Relaxed structures from a DFT study of S at the Σ5 (210)[001] symmetric tilt grain boundary in fcc Cu

They can include metastable forms and reference structures, such as a clean host or a free molecule. Learned potentials proposed many of the starting structures, and made any amorphous part.

A bicrystal and its third vector (Cu179S), relaxed in r2SCAN:
180
Lattice="10.727 0 0.0003 3.5757 7.9954 0.0125 0.0006 0.0383 24.692" pbc="T T T"
Cu 8.045 2.349 1.13
Cu 4.469 2.352 1.129
Cu 11.615 2.352 1.131
Cu 6.254 6.347 1.132
Cu 9.833 6.345 1.132
Cu 13.408 6.347 1.132
Cu 2.678 0.764 1.666
Cu 6.257 0.761 1.663
Cu 9.832 0.762 1.673
Cu 4.467 4.759 1.672
Cu 8.045 4.76 1.668
Cu 11.619 4.759 1.681
Cu 2.679 3.195 2.557
Cu 6.257 3.197 2.558
Cu 9.832 3.2 2.561
Cu 4.469 7.194 2.561
Cu 8.043 7.192 2.559
Cu 11.62 7.194 2.561
Cu 0.892 1.56 3.396
Cu 4.469 1.558 3.395
Cu 8.044 1.559 3.4
Cu 2.68 5.554 3.404
Cu 6.257 5.554 3.404
Cu 9.832 5.555 3.404
Cu 6.257 7.976 4.149
Cu 9.832 7.976 4.148
Cu 4.466 3.974 4.153
Cu 8.044 3.976 4.156
Cu 11.62 3.973 4.167
Cu 13.406 7.974 4.153
Cu 2.682 2.377 4.965
Cu 6.255 2.38 4.964
Cu 9.832 2.379 4.966
Cu 4.469 6.374 4.965
Cu 8.049 6.377 4.965
Cu 11.615 6.378 4.968
Cu 0.893 0.775 5.763
Cu 4.469 0.778 5.774
Cu 8.044 0.778 5.778
Cu 2.679 4.771 5.785
Cu 6.257 4.772 5.783
Cu 9.832 4.772 5.783
Cu 6.261 7.175 6.546
Cu 13.405 7.175 6.549
Cu 4.467 3.179 6.558
Cu 8.046 3.179 6.558
Cu 11.62 3.174 6.572
Cu 9.832 7.184 6.559
Cu 2.676 1.579 7.368
Cu 6.256 1.582 7.368
Cu 9.837 1.572 7.371
Cu 4.467 5.565 7.373
Cu 8.047 5.573 7.371
Cu 11.62 5.575 7.37
Cu 2.675 3.976 8.201
Cu 6.259 3.976 8.187
Cu 9.837 3.972 8.191
Cu 4.475 7.962 8.152
Cu 8.031 7.986 8.192
Cu 11.628 7.977 8.199
Cu 4.462 2.41 8.945
Cu 8.055 2.398 8.943
Cu 11.617 2.408 8.945
Cu 6.259 6.392 8.934
Cu 9.825 6.402 8.929
Cu 13.413 6.404 8.932
Cu 2.701 0.766 9.78
Cu 6.256 0.765 9.754
Cu 9.812 0.753 9.787
Cu 8.066 4.743 9.776
Cu 4.457 4.759 9.793
Cu 11.611 4.793 9.774
Cu 8.058 7.204 10.645
Cu 2.652 3.201 10.746
Cu 6.261 3.217 10.653
Cu 9.858 3.191 10.746
Cu 4.479 7.163 10.673
Cu 11.597 7.197 10.671
S 0.898 1.477 11.137
Cu 4.52 1.621 11.214
Cu 7.993 1.611 11.218
Cu 2.675 5.619 11.209
Cu 6.284 5.61 11.207
Cu 9.813 5.613 11.214
Cu 4.478 4.095 12.349
Cu 6.243 0.078 12.362
Cu 8.038 4.076 12.354
Cu 11.615 4.297 12.411
Cu 6.371 7.998 12.394
Cu 13.305 8 12.397
Cu 0.897 1.709 13.339
Cu 4.464 1.678 13.484
Cu 8.05 1.665 13.486
Cu 2.714 5.69 13.49
Cu 6.262 5.662 13.483
Cu 9.797 5.684 13.492
Cu 2.683 3.285 14.018
Cu 6.258 3.256 14.033
Cu 9.832 3.276 14.021
Cu 4.487 7.273 14.047
Cu 8.042 7.265 14.075
Cu 11.606 7.251 14.055
Cu 6.255 0.838 14.923
Cu 9.86 0.837 14.885
Cu 2.657 0.851 14.891
Cu 4.479 4.83 14.925
Cu 8.036 4.826 14.929
Cu 11.62 4.844 14.919
Cu 11.62 2.461 15.68
Cu 4.464 2.472 15.755
Cu 8.051 2.468 15.753
Cu 6.255 6.476 15.763
Cu 9.828 6.477 15.766
Cu 13.415 6.476 15.762
Cu 0.896 0.058 16.519
Cu 4.458 0.064 16.517
Cu 8.054 0.061 16.508
Cu 6.257 4.048 16.513
Cu 9.837 4.05 16.504
Cu 2.677 4.051 16.502
Cu 2.67 1.655 17.31
Cu 6.257 1.655 17.32
Cu 9.843 1.655 17.305
Cu 4.469 5.649 17.325
Cu 8.046 5.652 17.324
Cu 11.621 5.655 17.317
Cu 4.463 3.254 18.133
Cu 8.05 3.255 18.13
Cu 11.621 3.25 18.106
Cu 6.254 7.257 18.139
Cu 9.833 7.26 18.139
Cu 13.412 7.258 18.137
Cu 0.893 0.855 18.914
Cu 4.466 0.855 18.912
Cu 8.05 0.858 18.908
Cu 2.678 4.849 18.906
Cu 6.258 4.849 18.909
Cu 9.836 4.851 18.906
Cu 2.677 2.455 19.721
Cu 6.258 2.457 19.722
Cu 9.838 2.457 19.718
Cu 4.47 6.454 19.729
Cu 8.044 6.456 19.726
Cu 11.622 6.456 19.722
Cu 2.68 0.058 20.527
Cu 6.259 0.06 20.526
Cu 9.833 0.059 20.524
Cu 4.467 4.053 20.533
Cu 8.047 4.053 20.532
Cu 11.621 4.051 20.522
Cu 0.893 1.636 21.291
Cu 4.47 1.635 21.289
Cu 8.046 1.636 21.287
Cu 2.682 5.632 21.285
Cu 6.257 5.631 21.287
Cu 9.833 5.634 21.283
Cu 2.68 3.274 22.127
Cu 6.258 3.274 22.127
Cu 9.835 3.274 22.127
Cu 4.468 7.273 22.132
Cu 8.045 7.273 22.13
Cu 11.621 7.272 22.128
Cu 2.68 0.842 23.022
Cu 6.258 0.843 23.027
Cu 9.832 0.841 23.022
Cu 4.468 4.84 23.019
Cu 8.047 4.84 23.017
Cu 11.619 4.837 23.005
Cu 4.468 2.433 23.555
Cu 8.045 2.429 23.556
Cu 11.621 2.43 23.557
Cu 6.257 6.427 23.556
Cu 9.834 6.426 23.556
Cu 13.405 6.424 23.557
Cu 2.676 3.938 24.691
Cu 6.259 3.938 24.689
Cu 9.836 3.939 24.69
Cu 4.468 7.933 24.691
Cu 8.045 7.931 24.691
Cu 11.623 7.933 24.692
